Relaxed crystal structures

FeOF (C2), relaxed in r2SCAN+U:
{"group": "C2", "cell": {"a": 5.446, "b": 9.938, "c": 5.454, "beta": 87.66}, "sites": [["Fe", "2a", 0, 0.008, 0], ["Fe", "2b", 0, 0.4887, 0.5], ["Fe", "4c", 0.2223, 0.2569, 0.2418], ["O", "2a", 0, 0.1999, 0], ["O", "2b", 0, 0.2914, 0.5], ["O", "4c", 0.2516, 0.4517, 0.2332], ["F", "2a", 0, 0.7641, 0], ["F", "2b", 0, 0.6989, 0.5], ["F", "4c", 0.2467, 0.0383, 0.2651]]}
